Relaxed surfaces of Ir3Si (I4/mcm)

Miller indices refer to the conventional cell with roughly a = 5.3 Å, c = 8.0 Å. A slab's termination, or an adsorbate's site, needn't be the most stable one. Unless it was free, the lattice is the bulk crystal's, which may come from another functional.

A (101) slab (12 Ir and 4 Si atoms), relaxed in r2SCAN:
16
Lattice="5.2441 0 0 -2.6221 4.7735 0 0 0 21.4714" pbc="T T F"
Ir 3.574 2.426 7.305
Si 2.455 4.525 7.404
Ir 0.048 4.471 7.538
Ir 0.998 1.879 7.677
Ir 4.284 0.983 9.39
Si 0.074 3.127 9.585
Ir 2.579 3.159 9.625
Ir 1.655 0.543 9.93
Ir 0.967 4.23 11.541
Ir 0.043 1.615 11.847
Si 2.548 1.646 11.887
Ir -1.662 3.791 12.081
Ir 1.624 2.895 13.794
Ir 2.574 0.303 13.933
Si 0.167 0.249 14.067
Ir -0.952 2.347 14.166

A (101) slab with H2O added as an adsorbate (2 H, 36 Ir, 1 O and 12 Si atoms), relaxed in r2SCAN with the first 24 atoms held:
51
Lattice="-7.8662 4.7735 0 -7.8662 -4.7735 0 0 0 21.4714" pbc="T T F"
Ir -9.536 -2.347 6.055
Ir -4.292 -2.347 6.055
Ir -6.914 2.426 6.055
Si -10.655 -0.249 6.154
Si -5.411 -0.249 6.154
Si -8.033 4.525 6.154
Ir -13.062 -0.303 6.288
Ir -7.818 -0.303 6.288
Ir -2.574 -0.303 6.288
Ir -6.868 -2.895 6.427
Ir -9.491 1.879 6.427
Ir -4.246 1.879 6.427
Ir -8.827 -3.791 8.14
Ir -11.449 0.983 8.14
Ir -6.204 0.983 8.14
Si -7.792 -1.646 8.335
Si -10.414 3.127 8.335
Si -5.17 3.127 8.335
Ir -10.531 -1.615 8.375
Ir -5.287 -1.615 8.375
Ir -7.909 3.159 8.375
Ir -14.078 0.543 8.68
Ir -8.834 0.543 8.68
Ir -3.589 0.543 8.68
Ir -12.14 -0.541 10.294
Ir -6.903 -0.544 10.292
Ir -1.658 -0.548 10.292
Si -10.557 -3.133 10.645
Ir -7.847 -3.147 10.609
Si -5.34 -3.128 10.639
Ir -10.446 1.615 10.592
Si -7.949 1.648 10.635
Ir -5.202 1.616 10.597
Ir -9.531 -0.998 10.846
Ir -4.292 -0.989 10.828
Ir -6.908 3.788 10.826
Ir -11.495 -1.87 12.548
Ir -8.867 2.911 12.549
Ir -6.227 -1.87 12.554
Ir -13.174 0.317 12.685
Ir -7.91 0.323 12.681
Ir -2.699 0.308 12.681
Si -7.719 -4.491 12.774
Si -10.328 0.267 12.803
Si -5.099 0.262 12.811
Ir -11.442 2.362 12.915
Ir -6.197 2.369 12.918
Ir -8.826 -2.384 12.986
O -8.807 -2.351 15.239
H -9.117 -3.218 15.53
H -7.864 -2.312 15.45

A (101) slab with NH3 added as an adsorbate (3 H, 36 Ir, 1 N and 12 Si atoms), relaxed in r2SCAN with the first 24 atoms held:
52
Lattice="-7.8662 4.7735 0 -7.8662 -4.7735 0 0 0 21.4714" pbc="T T F"
Ir -9.536 -2.347 6.055
Ir -4.292 -2.347 6.055
Ir -6.914 2.426 6.055
Si -10.655 -0.249 6.154
Si -5.411 -0.249 6.154
Si -8.033 4.525 6.154
Ir -13.062 -0.303 6.288
Ir -7.818 -0.303 6.288
Ir -2.574 -0.303 6.288
Ir -6.868 -2.895 6.427
Ir -9.491 1.879 6.427
Ir -4.246 1.879 6.427
Ir -8.827 -3.791 8.14
Ir -11.449 0.983 8.14
Ir -6.204 0.983 8.14
Si -7.792 -1.646 8.335
Si -10.414 3.127 8.335
Si -5.17 3.127 8.335
Ir -10.531 -1.615 8.375
Ir -5.287 -1.615 8.375
Ir -7.909 3.159 8.375
Ir -14.078 0.543 8.68
Ir -8.834 0.543 8.68
Ir -3.589 0.543 8.68
Ir -12.139 -0.541 10.294
Ir -6.905 -0.546 10.294
Ir -1.658 -0.548 10.293
Si -10.552 -3.132 10.648
Ir -7.85 -3.145 10.603
Si -5.349 -3.127 10.642
Ir -10.449 1.618 10.588
Si -7.951 1.648 10.635
Ir -5.201 1.616 10.597
Ir -9.534 -1.001 10.845
Ir -4.293 -0.99 10.827
Ir -6.911 3.791 10.829
Ir -11.497 -1.87 12.554
Ir -6.23 -1.869 12.56
Ir -8.866 2.914 12.55
Ir -13.176 0.32 12.685
Ir -7.912 0.324 12.684
Ir -2.703 0.307 12.682
Si -7.721 -4.484 12.782
Si -10.331 0.27 12.791
Si -5.103 0.265 12.806
Ir -11.443 2.365 12.912
Ir -6.2 2.373 12.92
Ir -8.83 -2.39 13.021
N -8.83 -2.3 15.171
H -9.679 -1.842 15.483
H -8.03 -1.758 15.481
H -8.788 -3.219 15.595

A (101) slab (18 Ir and 6 Si atoms), relaxed in r2SCAN:
24
Lattice="5.2441 0 0 -2.6221 4.7735 0 0 0 25.8536" pbc="T T F"
Ir 3.552 2.431 7.306
Si 2.438 4.535 7.396
Ir 0.028 4.48 7.527
Ir 0.982 1.892 7.686
Ir 4.269 0.978 9.379
Si 0.067 3.132 9.59
Ir 2.586 3.158 9.637
Ir 1.64 0.545 9.918
Ir 0.948 4.262 11.543
Ir 0.016 1.673 11.827
Si 2.6 1.679 11.826
Ir -1.665 3.855 12.107
Ir 1.665 2.811 13.747
Si 0.022 0.214 14.028
Ir 2.606 0.22 14.027
Ir -0.948 2.404 14.311
Ir 0.982 1.348 15.936
Ir 2.658 3.508 16.217
Si -0.067 3.534 16.264
Ir 3.597 0.915 16.474
Ir 1.64 0 18.168
Ir -0.028 2.186 18.326
Si 2.806 2.132 18.458
Ir 1.692 4.236 18.548

A (112) slab (24 Ir and 8 Si atoms), relaxed in r2SCAN:
32
Lattice="5.4462 0 0 0 7.4163 0 0 0 25.1835" pbc="T T F"
Si 2.646 1.854 7.617
Ir 5.325 5.562 7.85
Ir 1.562 3.723 8.52
Ir 1.562 7.401 8.52
Ir 4.333 0.454 8.595
Ir 4.333 3.254 8.595
Ir 3.243 5.562 9.452
Si 0.445 1.854 9.687
Si 0.102 5.562 10.125
Ir 2.731 1.854 10.335
Ir 1.695 4.183 11.238
Ir 1.695 6.942 11.238
Ir 4.416 3.746 11.257
Ir 4.416 7.379 11.257
Ir 0.661 1.854 12.125
Si 3.223 5.562 12.463
Si 3.017 1.854 12.72
Ir 0.132 5.562 13.058
Ir 1.824 0.037 13.927
Ir 4.545 0.475 13.945
Ir 4.545 3.233 13.945
Ir 1.824 3.671 13.927
Ir 3.509 5.562 14.849
Si 0.691 1.854 15.059
Si 0.349 5.562 15.497
Ir 2.997 1.854 15.731
Ir 1.907 4.162 16.589
Ir 1.907 6.963 16.589
Ir 4.677 0.015 16.663
Ir 4.677 3.693 16.663
Ir 0.915 1.854 17.333
Si 3.594 5.562 17.566

A (001) slab (18 Ir and 6 Si atoms), relaxed in r2SCAN with the first 8 atoms held:
24
Lattice="5.2441 0 0 0 5.2441 0 0 0 24.2921" pbc="T T F"
Ir 3.587 0.965 11.149
Ir 0.965 1.657 11.149
Ir 4.279 3.587 11.149
Ir 1.657 4.279 11.149
Ir 0 0 13.143
Si 2.622 0 13.143
Si 0 2.622 13.143
Ir 2.622 2.622 13.143
Ir 1.679 0.943 7.249
Ir 4.301 1.679 7.249
Ir 0.943 3.565 7.249
Ir 3.565 4.301 7.249
Ir 0 0 9.17
Si 2.622 0 9.177
Si 0 2.622 9.177
Ir 2.622 2.622 9.17
Ir 1.642 0.98 15.122
Ir 4.265 1.642 15.122
Ir 0.98 3.602 15.122
Ir 3.602 4.265 15.122
Ir 0 0 17.098
Si 2.622 0 17.108
Si 0 2.622 17.108
Ir 2.622 2.622 17.098

A (103) slab (30 Ir and 10 Si atoms), relaxed in r2SCAN:
40
Lattice="5.2441 0 0 -2.6221 8.8198 0 0 0 25.3058" pbc="T T F"
Ir 3.464 3.853 7.447
Si 0.233 8.014 7.41
Ir 2.695 7.789 7.555
Ir 0.809 3.376 7.752
Ir 4.286 1.428 8.156
Si 2.046 5.609 8.191
Ir -0.348 5.847 8.279
Ir 1.673 0.928 8.526
Ir 2.613 3.232 9.74
Ir 0.952 8.038 9.684
Si -0.198 3.086 9.802
Ir -1.658 7.421 10.006
Ir 1.625 5.617 10.605
Si 2.478 1.009 10.809
Ir 0.021 0.945 10.89
Ir -0.976 5.039 10.958
Ir 0.956 3.299 11.915
Ir 0.006 7.345 12.124
Si 2.542 7.288 12.135
Ir 3.579 2.685 12.221
Ir 1.665 0.923 13.085
Si 0.08 5.139 13.171
Ir 2.616 5.082 13.181
Ir 4.288 0.309 13.39
Ir -1.646 7.389 14.348
Ir -0.021 2.663 14.416
Si 2.766 2.599 14.497
Ir 0.997 6.81 14.701
Ir -0.964 5.007 15.3
Si 0.198 0.522 15.504
Ir 2.631 0.376 15.566
Ir 1.67 4.39 15.622
Ir 3.572 2.68 16.779
Ir 2.97 6.581 17.027
Si 0.576 6.819 17.114
Ir 0.958 2.18 17.15
Ir 4.435 0.232 17.554
Ir -0.073 4.639 17.75
Si 2.389 4.413 17.895
Ir -0.842 8.575 17.858
